Relaxed structures from a DFT study of an adlayer of atomic O on Co(0001)

They can include metastable forms and reference structures, such as a clean host or a free molecule. Learned potentials proposed many of the starting structures, and made any amorphous part.

A slab (Co64O13, net moment 87.3 μB), relaxed in rev-vdW-DF2 with the first 32 atoms held:
77
Lattice="9.913 0 0 -4.9565 8.5849 0 0 0 20" pbc="T T F"
Co 0 1.431 6
Co 2.478 1.431 6
Co 4.957 1.431 6
Co 7.435 1.431 6
Co -1.239 3.577 6
Co 1.239 3.577 6
Co 3.717 3.577 6
Co 6.196 3.577 6
Co -2.478 5.723 6
Co 0 5.723 6
Co 2.478 5.723 6
Co 4.957 5.723 6
Co -3.717 7.87 6
Co -1.239 7.87 6
Co 1.239 7.87 6
Co 3.717 7.87 6
Co 1.239 0.715 8.001
Co 3.717 0.715 8.001
Co 6.196 0.715 8.001
Co 8.674 0.715 8.001
Co 0 2.862 8.001
Co 2.478 2.862 8.001
Co 4.957 2.862 8.001
Co 7.435 2.862 8.001
Co -1.239 5.008 8.001
Co 1.239 5.008 8.001
Co 3.717 5.008 8.001
Co 6.196 5.008 8.001
Co -2.478 7.154 8.001
Co 0 7.154 8.001
Co 2.478 7.154 8.001
Co 4.957 7.154 8.001
Co -0.002 1.439 9.983
Co 2.484 1.439 9.983
Co 4.967 1.449 9.997
Co 7.428 1.45 9.997
Co -2.473 5.697 10.026
Co 0.012 5.695 10.038
Co 2.47 5.694 10.037
Co 4.955 5.697 10.026
Co -3.716 7.867 9.951
Co -1.213 7.868 9.978
Co 1.241 7.866 9.978
Co 3.695 7.867 9.978
Co -1.229 3.569 10.065
Co 1.241 3.56 10.08
Co 3.712 3.569 10.064
Co 6.198 3.584 10.059
Co -2.473 7.209 11.887
Co 4.951 7.21 11.888
Co 1.237 0.615 11.969
Co 3.719 0.642 11.98
Co 8.668 0.642 11.979
Co -0.034 7.151 12.025
Co 2.511 7.151 12.027
Co 6.194 0.704 12.064
Co 0 2.788 12.248
Co 2.474 2.789 12.246
Co 4.952 2.868 12.196
Co 7.435 2.868 12.197
Co -1.253 5.024 12.201
Co 3.727 5.024 12.202
Co 6.194 5.075 12.213
Co 1.237 4.976 12.255
O 0.007 1.151 13.142
O 2.467 1.152 13.141
O 4.903 1.321 13.134
O 7.484 1.321 13.134
O 1.237 7.844 13.091
O -0.035 5.82 13.212
O 2.509 5.819 13.213
O -2.475 5.987 13.158
O 4.95 5.987 13.157
O 1.238 3.515 13.301
O -1.244 3.573 13.264
O 3.718 3.572 13.263
O 6.194 3.612 13.252

A slab (Co64O14, net moment 84.5 μB), relaxed in rev-vdW-DF2 with the first 32 atoms held:
78
Lattice="9.913 0 0 -4.9565 8.5849 0 0 0 20" pbc="T T F"
Co 0 1.431 6
Co 2.478 1.431 6
Co 4.957 1.431 6
Co 7.435 1.431 6
Co -1.239 3.577 6
Co 1.239 3.577 6
Co 3.717 3.577 6
Co 6.196 3.577 6
Co -2.478 5.723 6
Co 0 5.723 6
Co 2.478 5.723 6
Co 4.957 5.723 6
Co -3.717 7.87 6
Co -1.239 7.87 6
Co 1.239 7.87 6
Co 3.717 7.87 6
Co 1.239 0.715 8.001
Co 3.717 0.715 8.001
Co 6.196 0.715 8.001
Co 8.674 0.715 8.001
Co 0 2.862 8.001
Co 2.478 2.862 8.001
Co 4.957 2.862 8.001
Co 7.435 2.862 8.001
Co -1.239 5.008 8.001
Co 1.239 5.008 8.001
Co 3.717 5.008 8.001
Co 6.196 5.008 8.001
Co -2.478 7.154 8.001
Co 0 7.154 8.001
Co 2.478 7.154 8.001
Co 4.957 7.154 8.001
Co 0.015 1.438 10.004
Co 2.463 1.437 10.003
Co 4.945 1.424 9.989
Co 7.445 1.425 9.989
Co -1.224 3.585 9.987
Co 1.239 3.579 10.024
Co 3.701 3.586 9.986
Co 6.196 3.59 9.989
Co -2.463 5.731 10.002
Co 0.003 5.721 10.024
Co 2.476 5.722 10.024
Co 4.943 5.733 10.003
Co -1.238 7.852 10.002
Co 1.239 7.853 9.987
Co 3.719 7.853 10.004
Co -3.716 7.869 10.059
Co 3.725 0.723 12.004
Co 8.658 0.724 12.003
Co 6.193 0.796 11.998
Co 5.021 2.824 11.998
Co 7.364 2.824 11.998
Co 6.193 4.997 12.004
Co -0.035 2.861 12.131
Co 2.507 2.86 12.131
Co -1.261 4.984 12.132
Co 3.733 4.984 12.131
Co 0.009 7.184 12.132
Co 2.461 7.185 12.131
Co 1.236 0.723 12.199
Co 1.236 5.01 12.161
Co -2.477 7.153 12.201
Co 4.948 7.153 12.199
O -1.379 3.501 13.147
O 3.85 3.5 13.146
O 1.236 8.028 13.147
O -0.104 1.427 13.168
O 2.575 1.427 13.169
O 6.191 2.148 13.208
O 1.236 3.554 13.189
O -2.536 5.642 13.169
O 5.008 5.641 13.169
O -0.024 5.737 13.19
O 2.496 5.737 13.189
O -3.721 7.872 13.25
O -1.197 7.96 13.169
O 3.668 7.961 13.168

A slab (Co64O14, net moment 85.3 μB), relaxed in rev-vdW-DF2 with the first 32 atoms held:
78
Lattice="9.913 0 0 -4.9565 8.5849 0 0 0 20" pbc="T T F"
Co 0 1.431 6
Co 2.478 1.431 6
Co 4.957 1.431 6
Co 7.435 1.431 6
Co -1.239 3.577 6
Co 1.239 3.577 6
Co 3.717 3.577 6
Co 6.196 3.577 6
Co -2.478 5.723 6
Co 0 5.723 6
Co 2.478 5.723 6
Co 4.957 5.723 6
Co -3.717 7.87 6
Co -1.239 7.87 6
Co 1.239 7.87 6
Co 3.717 7.87 6
Co 1.239 0.715 8.001
Co 3.717 0.715 8.001
Co 6.196 0.715 8.001
Co 8.674 0.715 8.001
Co 0 2.862 8.001
Co 2.478 2.862 8.001
Co 4.957 2.862 8.001
Co 7.435 2.862 8.001
Co -1.239 5.008 8.001
Co 1.239 5.008 8.001
Co 3.717 5.008 8.001
Co 6.196 5.008 8.001
Co -2.478 7.154 8.001
Co 0 7.154 8.001
Co 2.478 7.154 8.001
Co 4.957 7.154 8.001
Co -0.024 1.429 9.974
Co 2.504 1.43 9.974
Co 4.973 1.43 9.995
Co 7.42 1.43 9.993
Co -1.25 3.594 9.996
Co 1.241 3.582 9.977
Co 3.731 3.593 9.996
Co 6.196 3.586 10.003
Co -2.474 5.726 10.033
Co 4.955 5.726 10.033
Co -1.226 7.848 10.014
Co 3.708 7.848 10.012
Co -3.716 7.854 10.005
Co 1.241 7.86 10.045
Co 0.01 5.713 10.053
Co 2.471 5.714 10.051
Co 1.237 0.788 11.88
Co 3.684 0.733 12.008
Co 8.701 0.733 12.008
Co -0.004 2.788 11.981
Co 2.476 2.788 11.982
Co 4.948 2.857 12.099
Co 7.436 2.857 12.098
Co -2.495 7.197 12.147
Co 4.966 7.197 12.147
Co 6.192 0.701 12.161
Co 1.235 4.93 12.227
Co -1.236 5.003 12.182
Co 3.706 5.004 12.181
Co 6.192 5.028 12.158
Co -0.008 7.139 12.205
Co 2.478 7.139 12.206
O 4.872 1.424 13.145
O 7.511 1.424 13.145
O 1.236 3.306 13.144
O -1.174 3.479 13.139
O 3.645 3.48 13.14
O -3.721 8.129 13.124
O 6.193 3.56 13.17
O -2.487 5.758 13.213
O 4.957 5.758 13.213
O 1.235 7.876 13.241
O -1.285 7.971 13.177
O 3.756 7.971 13.177
O -0.003 5.69 13.258
O 2.474 5.689 13.258

A slab (Co64O14, net moment 85.9 μB), relaxed in rev-vdW-DF2 with the first 32 atoms held:
78
Lattice="9.913 0 0 -4.9565 8.5849 0 0 0 20" pbc="T T F"
Co 0 1.431 6
Co 2.478 1.431 6
Co 4.957 1.431 6
Co 7.435 1.431 6
Co -1.239 3.577 6
Co 1.239 3.577 6
Co 3.717 3.577 6
Co 6.196 3.577 6
Co -2.478 5.723 6
Co 0 5.723 6
Co 2.478 5.723 6
Co 4.957 5.723 6
Co -3.717 7.87 6
Co -1.239 7.87 6
Co 1.239 7.87 6
Co 3.717 7.87 6
Co 1.239 0.715 8.001
Co 3.717 0.715 8.001
Co 6.196 0.715 8.001
Co 8.674 0.715 8.001
Co 0 2.862 8.001
Co 2.478 2.862 8.001
Co 4.957 2.862 8.001
Co 7.435 2.862 8.001
Co -1.239 5.008 8.001
Co 1.239 5.008 8.001
Co 3.717 5.008 8.001
Co 6.196 5.008 8.001
Co -2.478 7.154 8.001
Co 0 7.154 8.001
Co 2.478 7.154 8.001
Co 4.957 7.154 8.001
Co -0.002 1.429 10.012
Co 2.483 1.419 9.982
Co 4.964 1.419 10.011
Co 7.421 1.43 10.01
Co -1.246 3.587 10.009
Co 1.233 3.584 9.982
Co 3.722 3.579 10.006
Co 6.206 3.579 9.995
Co -2.47 5.728 10.02
Co -0.003 5.726 10.024
Co 2.472 5.735 10.01
Co 4.966 5.729 9.995
Co -3.712 7.857 10.011
Co -1.236 7.864 10.026
Co 1.243 7.87 10.044
Co 3.713 7.855 10.01
Co 1.193 0.745 12.014
Co 8.703 0.736 12.028
Co 0 2.812 12.012
Co 2.498 2.878 11.976
Co 4.913 2.886 12.019
Co 3.713 4.963 12.019
Co 3.704 0.733 12.116
Co 7.436 2.858 12.118
Co 1.244 4.994 12.116
Co 6.189 5.008 12.107
Co 4.95 7.162 12.121
Co 6.19 0.727 12.187
Co -1.237 4.995 12.169
Co 2.482 7.149 12.188
Co -2.492 7.168 12.169
Co 0.002 7.16 12.184
O 2.417 1.5 13.106
O 1.265 3.495 13.106
O 6.122 3.563 13.14
O 4.903 5.671 13.141
O 7.519 1.431 13.17
O 4.896 1.531 13.173
O -1.18 3.493 13.167
O 2.532 5.627 13.173
O -2.503 5.713 13.204
O 0.021 5.7 13.207
O -1.253 7.905 13.207
O 1.245 7.877 13.242
O 3.756 7.949 13.172
O -3.764 7.968 13.168

A slab (Co64O16, net moment 82.8 μB), relaxed in rev-vdW-DF2 with the first 32 atoms held:
80
Lattice="9.913 0 0 -4.9565 8.5849 0 0 0 20" pbc="T T F"
Co 0 1.431 6
Co 2.478 1.431 6
Co 4.957 1.431 6
Co 7.435 1.431 6
Co -1.239 3.577 6
Co 1.239 3.577 6
Co 3.717 3.577 6
Co 6.196 3.577 6
Co -2.478 5.723 6
Co 0 5.723 6
Co 2.478 5.723 6
Co 4.957 5.723 6
Co -3.717 7.87 6
Co -1.239 7.87 6
Co 1.239 7.87 6
Co 3.717 7.87 6
Co 1.239 0.715 8.001
Co 3.717 0.715 8.001
Co 6.196 0.715 8.001
Co 8.674 0.715 8.001
Co 0 2.862 8.001
Co 2.478 2.862 8.001
Co 4.957 2.862 8.001
Co 7.435 2.862 8.001
Co -1.239 5.008 8.001
Co 1.239 5.008 8.001
Co 3.717 5.008 8.001
Co 6.196 5.008 8.001
Co -2.478 7.154 8.001
Co 0 7.154 8.001
Co 2.478 7.154 8.001
Co 4.957 7.154 8.001
Co 0 1.431 10.003
Co 2.478 1.431 10.003
Co 4.956 1.43 10.003
Co 7.435 1.431 10.003
Co -1.239 3.577 10.003
Co 1.239 3.577 10.003
Co 3.717 3.577 10.002
Co 6.196 3.577 10.003
Co -2.478 5.723 10.003
Co 0 5.723 10.003
Co 2.478 5.723 10.003
Co 4.956 5.723 10.003
Co -3.717 7.869 10.002
Co -1.239 7.869 10.003
Co 1.239 7.869 10.003
Co 3.717 7.869 10.003
Co 1.232 0.719 12.124
Co 3.71 0.719 12.124
Co 6.189 0.719 12.124
Co 8.667 0.719 12.124
Co -0.007 2.865 12.124
Co 2.471 2.865 12.124
Co 4.949 2.865 12.123
Co 7.428 2.865 12.124
Co -1.246 5.012 12.124
Co 1.232 5.012 12.124
Co 3.71 5.012 12.124
Co 6.189 5.011 12.124
Co -2.485 7.158 12.124
Co -0.007 7.158 12.124
Co 2.472 7.158 12.124
Co 4.95 7.158 12.123
O -0.007 1.435 13.178
O 2.471 1.435 13.178
O 4.95 1.435 13.178
O 7.428 1.435 13.177
O -1.246 3.581 13.177
O 1.232 3.581 13.178
O 3.71 3.581 13.177
O 6.188 3.58 13.177
O -2.485 5.727 13.177
O -0.007 5.727 13.177
O 2.471 5.727 13.178
O 4.95 5.728 13.177
O -3.724 7.873 13.178
O -1.246 7.873 13.178
O 1.232 7.873 13.178
O 3.711 7.873 13.178

A slab (Co64O16, net moment 80.4 μB), relaxed in rev-vdW-DF2 with the first 32 atoms held:
80
Lattice="9.913 0 0 -4.9565 8.5849 0 0 0 20" pbc="T T F"
Co 0 1.431 6
Co 2.478 1.431 6
Co 4.957 1.431 6
Co 7.435 1.431 6
Co -1.239 3.577 6
Co 1.239 3.577 6
Co 3.717 3.577 6
Co 6.196 3.577 6
Co -2.478 5.723 6
Co 0 5.723 6
Co 2.478 5.723 6
Co 4.957 5.723 6
Co -3.717 7.87 6
Co -1.239 7.87 6
Co 1.239 7.87 6
Co 3.717 7.87 6
Co 1.239 0.715 8.001
Co 3.717 0.715 8.001
Co 6.196 0.715 8.001
Co 8.674 0.715 8.001
Co 0 2.862 8.001
Co 2.478 2.862 8.001
Co 4.957 2.862 8.001
Co 7.435 2.862 8.001
Co -1.239 5.008 8.001
Co 1.239 5.008 8.001
Co 3.717 5.008 8.001
Co 6.196 5.008 8.001
Co -2.478 7.154 8.001
Co 0 7.154 8.001
Co 2.478 7.154 8.001
Co 4.957 7.154 8.001
Co -2.478 5.754 9.93
Co 0.001 5.754 9.93
Co 2.478 5.754 9.93
Co 4.956 5.754 9.93
Co -1.239 3.563 9.996
Co 1.239 3.563 9.996
Co 3.717 3.563 9.997
Co 6.195 3.563 9.997
Co -3.718 7.906 9.976
Co -1.24 7.906 9.975
Co 1.239 7.906 9.974
Co 3.718 7.906 9.975
Co 0 1.405 10.129
Co 2.478 1.404 10.127
Co 4.957 1.404 10.128
Co 7.435 1.404 10.126
Co -1.239 5.141 11.929
Co 1.24 5.14 11.93
Co 3.717 5.14 11.93
Co 6.195 5.142 11.93
Co -2.479 7.423 11.997
Co 0 7.42 11.995
Co 2.478 7.42 11.994
Co 4.957 7.42 11.996
Co 0 2.774 12.216
Co 2.478 2.773 12.217
Co 4.956 2.775 12.216
Co 7.435 2.776 12.214
O -2.478 5.913 12.938
O 0.001 5.912 12.938
O 2.478 5.912 12.938
O 4.956 5.912 12.939
O -1.239 3.764 13.028
O 1.239 3.763 13.029
O 3.717 3.763 13.029
O 6.195 3.764 13.028
Co 1.239 0.72 13.222
Co 3.717 0.72 13.22
Co 6.196 0.721 13.213
Co 8.674 0.72 13.215
O -2.478 8.091 13.663
O 0.001 8.091 13.658
O 2.477 8.091 13.658
O 4.955 8.089 13.66
O -0.002 1.862 13.8
O 2.478 1.861 13.802
O 4.958 1.86 13.799
O 7.435 1.861 13.796
